Relaxed surfaces of MnFeB2 (Pmc21)

Miller indices refer to the conventional cell with roughly a = 3.0 Å, b = 4.1 Å, c = 5.5 Å. A slab's termination, or an adsorbate's site, needn't be the most stable one. Unless it was free, the lattice is the bulk crystal's, which may come from another functional.

A (021) slab (24 B, 12 Fe and 12 Mn atoms, net moment 54.3 μB), relaxed in r2SCAN with the first 16 atoms held:
48
Lattice="2.935 0 0 0 11.7773 0 0 0 24.8171" pbc="T T F"
B 0 1.777 10.989
B 0 4.75 11.064
Mn 0 6.942 11.285
Mn 0 9.897 11.313
Fe 1.468 0.282 11.567
Fe 1.468 3.24 11.603
B 1.468 5.433 11.807
B 1.468 8.413 11.904
B 0 8.382 12.913
B 0 11.354 12.988
Mn 0 1.77 13.209
Mn 0 4.724 13.237
Fe 1.468 6.887 13.491
Fe 1.468 9.845 13.528
B 1.468 0.26 13.731
B 1.468 3.24 13.829
B 0 3.204 7.224
B 0 0.331 7.306
Mn 0 8.511 7.36
B 1.468 3.838 7.461
Mn 0 5.387 7.455
Fe 1.468 1.698 7.761
Fe 1.468 10.751 7.76
B 1.468 6.922 8.04
B 0 6.94 9.001
B 0 9.951 9.122
Mn 0 0.344 9.418
Mn 0 3.278 9.366
Fe 1.468 8.41 9.645
Fe 1.468 5.476 9.693
B 1.468 10.597 9.899
B 1.468 1.824 9.969
B 0 3.188 14.857
B 0 6.184 14.895
Mn 0 8.371 15.152
Mn 0 11.35 15.165
Fe 1.468 1.74 15.381
Fe 1.468 4.695 15.371
B 1.468 6.84 15.678
B 1.468 9.856 15.795
B 0 9.812 16.819
Mn 0 3.286 17.109
Mn 0 6.083 17.093
B 0 1.087 17.19
Fe 1.468 11.387 17.209
Fe 1.468 8.296 17.298
B 1.468 1.719 17.512
B 1.468 4.687 17.505

A (111) slab (20 B, 10 Fe and 10 Mn atoms, net moment 44.2 μB), relaxed in r2SCAN with the first 14 atoms held:
40
Lattice="5.0473 0 0 1.7067 6.0135 0 0 0 24.7916" pbc="T T F"
B 3.754 0.208 10.572
Fe 3.724 4.937 10.629
B 2.854 2.996 11.077
B 1.24 2.388 11.523
Mn 0.357 0.457 11.965
B 5.368 5.182 12.015
Fe 2.884 1.21 12.293
Mn 4.545 3.234 12.497
Fe 2.017 3.989 12.821
B 3.754 5.273 12.764
B 1.147 2.048 13.269
B 4.581 1.44 13.714
B 3.661 4.234 14.207
Mn 5.404 5.523 14.156
B 4.815 4.224 7.279
Mn 3.771 2.367 7.559
B 2.057 1.109 7.666
Fe 1.215 3.059 8.033
Mn 3 5.107 8.055
B 0.428 1.093 8.211
Fe 5.393 5.87 8.413
B 4.592 3.922 8.966
B 2.928 3.34 9.321
B 0.302 0.118 9.765
Mn 2.053 1.381 9.801
Fe 4.584 2.144 10.122
Mn 1.211 4.192 10.321
Fe 1.171 0.251 14.465
Mn 2.837 2.307 14.689
Fe 5.374 3.052 14.98
B 2.063 4.321 15.017
B 4.511 1.08 15.454
B 2.838 0.511 15.827
Mn 3.74 4.602 16.422
B 1.952 3.35 16.605
Fe 6.105 5.303 16.627
Mn 1.148 1.34 16.892
Fe 3.664 2.069 17.065
B 5.339 3.342 17.12
B 2.802 0.238 17.538

A (121) slab (28 B, 14 Fe and 14 Mn atoms, net moment 63.5 μB), relaxed in r2SCAN with the first 24 atoms held:
56
Lattice="6.251 0 0 -2.7562 6.6123 0 0 0 24.5274" pbc="T T F"
Fe 1.952 3.116 10.389
Fe -1.863 4.793 10.359
B 4.014 0.075 10.641
B 0.2 1.793 10.559
B -0.153 3.529 10.742
B 2.284 5.232 10.679
Mn 4.352 2.197 10.927
Mn 1.915 0.526 10.95
Fe 5.766 0.212 11.968
Fe 0.573 5.147 11.998
B 2.636 2.106 12.25
B -1.178 3.824 12.169
B 3.662 0.651 12.289
B -1.531 5.56 12.352
Mn 2.974 4.229 12.537
Mn 0.537 2.557 12.56
Fe 1.952 0.566 13.608
Fe 4.388 2.243 13.577
B 3.695 5.855 13.778
B 2.284 2.682 13.898
B 1.258 4.138 13.859
B -0.153 0.979 13.961
Mn 1.596 6.26 14.146
Mn -0.841 4.588 14.169
Fe 0.721 0.655 7.217
Fe 1.906 5.73 7.297
B 4.996 1.171 7.446
B 0.274 4.374 7.376
B 4.039 2.569 7.467
B -0.224 5.988 7.522
Mn 1.931 3.108 7.721
Mn -1.899 4.679 7.713
Fe -0.46 2.765 8.701
Fe 3.329 1.06 8.754
B -1.178 6.362 8.934
B 2.643 4.658 9.035
B 1.229 1.504 9.108
B 3.674 3.178 9.081
Mn 5.717 0.167 9.331
Mn 0.526 5.105 9.393
Fe 3.017 4.273 15.125
Fe 0.562 2.583 15.18
B 5.062 1.269 15.406
B -0.129 6.192 15.434
B 0.895 4.707 15.513
B 4.731 3.028 15.581
Mn 0.495 0.006 15.853
Mn 3.004 1.726 15.869
Fe -0.851 4.695 16.728
Fe 1.592 6.242 16.704
B 3.759 3.457 17.002
B 2.269 0.147 17.056
B 1.27 1.565 17.066
B 3.267 5.069 17.121
Mn -0.791 1.99 17.415
Mn 1.594 3.643 17.375

A (110) slab (20 B, 10 Fe and 10 Mn atoms, net moment 44.9 μB), relaxed in r2SCAN:
40
Lattice="5.0473 0 0 0 5.5191 0 0 0 25.6048" pbc="T T F"
Mn 0.417 3.716 7.216
Fe 2.935 4.513 7.369
B 1.262 0.15 7.76
B 3.767 2.583 7.757
B 4.657 5.431 8.243
B 2.131 2.841 8.273
Mn 2.899 0.973 8.877
Fe 0.391 1.767 8.912
Mn 3.764 3.744 9.573
Fe 1.229 4.553 9.611
B 4.552 0.201 10.066
B 2.021 2.571 10.067
B 0.406 2.943 10.731
B 2.944 5.349 10.737
Mn 1.2 0.975 11.302
Fe 3.725 1.8 11.303
Mn 2.062 3.735 11.924
Fe 4.583 4.568 11.936
B 2.853 0.198 12.48
B 0.321 2.579 12.47
B 3.755 2.957 13.125
B 1.24 5.339 13.135
Mn 4.547 0.975 13.68
Fe 2.026 1.809 13.669
Mn 0.361 3.735 14.303
Fe 2.884 4.56 14.302
B 1.155 0.183 14.874
B 3.664 2.589 14.867
B 2.056 2.96 15.539
B 4.587 5.331 15.538
Mn 2.844 0.984 16.032
Fe 0.332 1.794 15.994
Mn 3.71 3.733 16.728
Fe 1.17 4.527 16.693
B 4.478 0.082 17.332
B 1.951 2.671 17.361
B 0.299 2.91 17.844
B 2.841 5.343 17.848
Fe 3.673 1.753 18.236
Mn 1.144 0.956 18.389

A (011) slab (16 B, 8 Fe and 8 Mn atoms, net moment 37.5 μB), relaxed in r2SCAN with the first 13 atoms held:
32
Lattice="2.935 0 0 0 6.8791 0 0 0 26.6655" pbc="T T F"
Mn 0 6.653 10.795
Mn 0 3.808 11.595
B 1.468 5.393 11.778
B 0 1.641 11.996
B 1.468 2.505 12.519
B 0 5.646 12.755
Fe 1.468 0.343 12.937
Fe 1.468 4.372 13.729
Mn 0 2.225 14.09
Mn 0 6.259 14.89
B 1.468 0.965 15.073
B 0 4.092 15.291
B 1.468 4.956 15.813
Fe 1.468 6.276 7.206
Mn 0 4.182 7.406
Mn 0 1.357 8.302
B 1.468 2.946 8.492
B 0 6.08 8.658
B 1.468 0.049 9.234
B 0 3.213 9.442
Fe 1.468 4.766 9.651
Fe 1.468 1.928 10.445
B 0 1.206 16.084
Fe 1.468 2.789 16.242
Fe 1.468 6.857 16.993
Mn 0 4.726 17.34
Mn 0 1.841 18.241
B 1.468 3.33 18.632
B 0 6.676 18.902
B 1.468 0.513 19.028
B 0 3.784 19.283
Fe 1.468 5.279 19.37

A (123) slab (36 B, 18 Fe and 18 Mn atoms, net moment 81.4 μB), relaxed in r2SCAN with the first 28 atoms held:
72
Lattice="7.1637 0 0 0.0513 7.4789 0 0 0 25.4772" pbc="T T F"
Fe 5.038 0.226 10.888
Mn 2.051 2.81 10.934
Fe 6.833 3.987 10.865
Mn 0.303 6.534 10.952
B 1.475 0.78 11.431
B 3.232 4.577 11.368
B 3.213 1.112 11.632
B 1.494 4.807 11.681
Fe 4.428 2.852 12.106
Fe 2.685 6.57 12.13
Mn 6.81 1.675 12.175
Mn 5.061 5.398 12.193
B 0.827 3.442 12.61
B 6.285 7.124 12.673
B 6.253 3.672 12.923
B 0.86 7.456 12.874
Fe 2.023 1.716 13.348
Mn 4.405 0.54 13.417
Mn 2.656 4.263 13.435
Fe 0.28 5.434 13.371
B 5.586 2.307 13.851
B 3.88 5.989 13.914
B 5.618 6.321 14.115
B 3.848 2.537 14.164
Fe 6.781 0.581 14.589
Fe 5.038 4.299 14.613
Mn 0.251 3.128 14.676
Mn 2.051 6.883 14.658
Mn 0.334 2.469 7.191
Fe 6.888 7.464 7.181
Mn 2.157 6.197 7.302
B 3.281 0.508 7.688
B 1.658 4.159 7.7
B 1.576 0.741 7.809
B 3.317 4.523 7.965
Mn 5.061 1.338 8.426
Mn 6.904 5.077 8.4
Fe 2.68 2.481 8.477
Fe 4.41 6.309 8.454
B 0.876 6.888 8.87
B 6.33 3.054 8.961
B 0.895 3.382 9.148
B 6.286 7.066 9.164
Mn 4.473 3.952 9.611
Mn 2.638 0.193 9.726
Fe 0.281 1.373 9.661
Fe 2.058 5.139 9.683
B 5.636 5.705 10.095
B 3.888 1.931 10.178
B 5.633 2.248 10.374
B 3.901 5.937 10.445
B 3.166 1.18 15.089
B 1.464 4.859 15.149
B 1.43 1.401 15.444
B 3.231 5.162 15.352
Fe 4.423 6.927 15.747
Mn 5.019 1.953 15.849
Fe 2.617 3.146 15.916
Mn 6.808 5.739 15.953
B 0.818 0.024 16.464
B 0.828 4.075 16.582
B 6.312 3.827 16.683
B 6.304 0.164 16.794
Fe 0.103 1.99 16.954
Fe 2.103 5.813 16.953
Mn 4.401 4.614 17.137
Mn 2.65 0.851 17.157
B 5.428 6.439 17.512
B 3.808 2.581 17.564
B 5.459 2.851 17.767
B 3.795 6.617 17.841
Fe 4.95 0.908 18.099

A (101) slab (16 B, 8 Fe and 8 Mn atoms, net moment 35.6 μB), relaxed in r2SCAN with the first 12 atoms held:
32
Lattice="4.1062 0 0 0 6.251 0 0 0 24.2599" pbc="T T F"
B 2.607 6.098 10.274
Mn 0.528 0.537 10.641
Fe 1.52 4.388 11.027
B 3.541 5.073 11.391
B 1.5 2.284 11.57
Mn 3.578 2.974 11.937
Fe 2.586 0.573 12.323
B 0.565 1.258 12.687
B 2.607 4.72 12.866
Mn 0.528 5.41 13.233
Fe 1.52 3.01 13.618
B 3.541 3.695 13.983
Fe 2.637 3.244 7.321
B 0.585 3.917 7.539
B 2.533 1.23 7.726
Mn 0.515 1.903 8.107
Fe 1.467 5.719 8.457
B 3.507 0.159 8.675
B 1.51 3.664 9.011
Mn 3.576 4.352 9.331
Fe 2.591 1.95 9.793
B 0.558 2.633 10.114
B 1.507 0.907 14.136
Mn 3.571 1.601 14.493
Fe 2.583 5.433 14.918
B 0.558 6.143 15.262
B 2.638 3.372 15.565
Mn 0.566 4.087 15.881
Fe 1.53 1.624 16.114
B 3.611 2.309 16.529
B 1.484 5.882 16.717
Mn 3.54 0.271 17.048

A (103) slab (28 B, 14 Fe and 14 Mn atoms, net moment 60.4 μB), relaxed in r2SCAN with the first 20 atoms held:
56
Lattice="4.1062 0 0 0 10.3918 0 0 0 25.275" pbc="T T F"
B 3.541 5.538 10.915
Fe 2.586 9.079 11.037
Mn 0.528 7.399 11.12
B 1.5 0.545 11.237
B 0.565 9.491 11.694
Fe 1.52 2.64 11.816
Mn 3.578 0.96 11.9
B 2.607 4.497 12.017
B 3.541 3.051 12.474
Fe 2.586 6.592 12.596
Mn 0.528 4.912 12.679
B 1.5 8.45 12.796
B 0.565 7.004 13.253
Fe 1.52 0.153 13.375
Mn 3.578 8.865 13.459
B 2.607 2.01 13.576
B 3.541 0.565 14.032
Mn 0.528 2.425 14.238
Fe 2.586 4.105 14.155
B 1.5 5.963 14.355
B 2.55 1.708 7.447
Fe 1.443 10.332 7.356
B 3.491 0.287 7.768
Mn 0.492 2.067 8.068
Fe 2.578 3.689 8.098
B 1.548 5.587 8.197
B 0.551 4.17 8.36
B 2.681 9.422 8.708
Mn 3.604 5.935 8.826
Fe 1.532 7.598 8.807
B 3.566 8.018 9.255
Mn 0.51 9.888 9.537
Fe 2.564 1.213 9.561
B 1.474 3.074 9.693
B 0.549 1.604 10.156
Mn 3.583 3.466 10.343
Fe 1.513 5.131 10.318
B 2.625 7 10.462
B 0.588 4.499 14.826
Fe 1.523 8.041 14.913
Mn 3.573 6.366 14.99
B 2.595 9.899 15.114
B 3.516 8.428 15.601
Fe 2.568 1.593 15.683
Mn 0.524 10.304 15.742
B 1.511 3.471 16.005
Fe 1.541 5.56 16.404
B 0.612 2.054 16.527
Mn 3.576 3.903 16.557
B 2.614 7.341 16.836
B 3.604 5.931 17.097
Fe 2.569 9.442 17.144
Mn 0.54 7.811 17.326
B 1.435 0.836 17.49
B 0.502 9.831 17.856
Mn 3.494 1.238 18.045

A (113) slab (32 B, 16 Fe and 16 Mn atoms, net moment 71.2 μB), relaxed in r2SCAN with the first 24 atoms held:
64
Lattice="5.0473 0 0 0.0728 9.0429 0 0 0 25.7138" pbc="T T F"
B 2.121 3.967 10.753
Mn 1.204 0.421 10.989
B 2.927 8.053 11.089
B 1.313 7.305 11.184
Fe 2.957 5.901 11.287
B 2.027 2.359 11.512
Fe 3.724 0.925 11.638
Mn 3.77 3.51 12.092
B 0.414 2.076 12.211
Mn 4.618 7.573 12.446
B 1.22 6.161 12.546
B 4.654 5.414 12.642
Fe 1.25 4.01 12.745
B 0.321 0.467 12.969
Fe 2.09 8.076 13.095
Mn 2.063 1.619 13.549
B 3.754 0.184 13.668
Mn 2.911 5.681 13.903
B 4.561 4.27 14.004
B 2.947 3.522 14.099
Fe 4.591 2.118 14.202
B 3.734 7.619 14.427
Fe 0.384 6.185 14.552
Mn 0.43 8.77 15.007
B 2.142 8.241 7.287
Fe 3.727 6.864 7.392
Mn 3.812 0.227 7.712
B 0.55 7.783 7.756
Mn 4.659 4.183 8.122
B 1.278 2.826 8.229
B 4.793 2.076 8.278
Fe 1.264 0.668 8.478
B 0.4 6.17 8.468
Fe 2.023 4.718 8.836
B 3.797 5.858 9.236
Mn 2.112 7.29 9.191
Mn 2.94 2.349 9.429
B 4.576 0.928 9.646
B 2.951 0.185 9.729
Fe 4.663 7.807 9.85
B 3.725 4.263 10.045
Fe 0.383 2.823 10.254
Mn 0.41 5.412 10.617
B 2.1 7.337 15.124
B 2.871 2.355 15.442
Mn 1.205 3.768 15.364
Fe 2.881 0.219 15.639
B 1.227 1.624 15.572
B 2.018 5.712 15.882
Fe 3.752 4.261 15.954
Mn 3.768 6.831 16.367
B 0.424 5.389 16.588
Mn 4.53 1.891 16.831
B 1.142 0.527 16.979
Fe 1.228 7.306 17.107
B 4.732 8.82 17.228
Fe 2.049 2.419 17.351
B 0.308 3.76 17.527
Mn 2.107 4.963 17.895
B 3.698 3.523 18.021
Mn 2.878 9.012 18.23
B 4.461 7.522 18.278
Fe 4.461 5.464 18.358
B 2.904 6.866 18.388

A (012) slab (20 B, 10 Fe and 10 Mn atoms, net moment 46.5 μB), relaxed in r2SCAN with the first 14 atoms held:
40
Lattice="2.935 0 0 0 9.8947 0 0 0 25.2213" pbc="T T F"
Mn 0 9.245 10.621
Fe 1.468 3.016 10.749
B 0 1.469 11.103
Mn 0 5.174 11.21
B 0 7.335 11.721
B 1.468 8.323 11.926
Fe 1.468 0.592 12.445
B 1.468 4.314 12.556
Mn 0 2.758 12.912
Fe 1.468 6.424 13.04
B 0 4.877 13.394
Mn 0 8.582 13.501
B 0 0.848 14.011
B 1.468 1.836 14.216
B 0 0.561 7.31
B 1.468 1.321 7.366
Fe 1.468 3.474 7.929
B 1.468 7.354 8.042
Mn 0 5.857 8.349
B 0 7.979 8.533
Fe 1.468 9.445 8.475
Mn 0 1.773 8.96
B 0 3.946 9.411
B 1.468 4.905 9.59
Fe 1.468 7.089 10.199
B 1.468 0.903 10.26
Fe 1.468 4.026 14.713
B 1.468 7.716 14.827
Mn 0 6.17 15.198
Fe 1.468 9.836 15.312
B 0 8.279 15.711
Mn 0 2.129 15.75
B 0 4.308 16.317
B 1.468 5.27 16.552
Fe 1.468 7.45 16.9
B 1.468 1.257 17.472
Fe 1.468 3.365 17.465
Mn 0 9.553 17.55
B 0 1.916 17.895
Mn 0 5.69 18.146
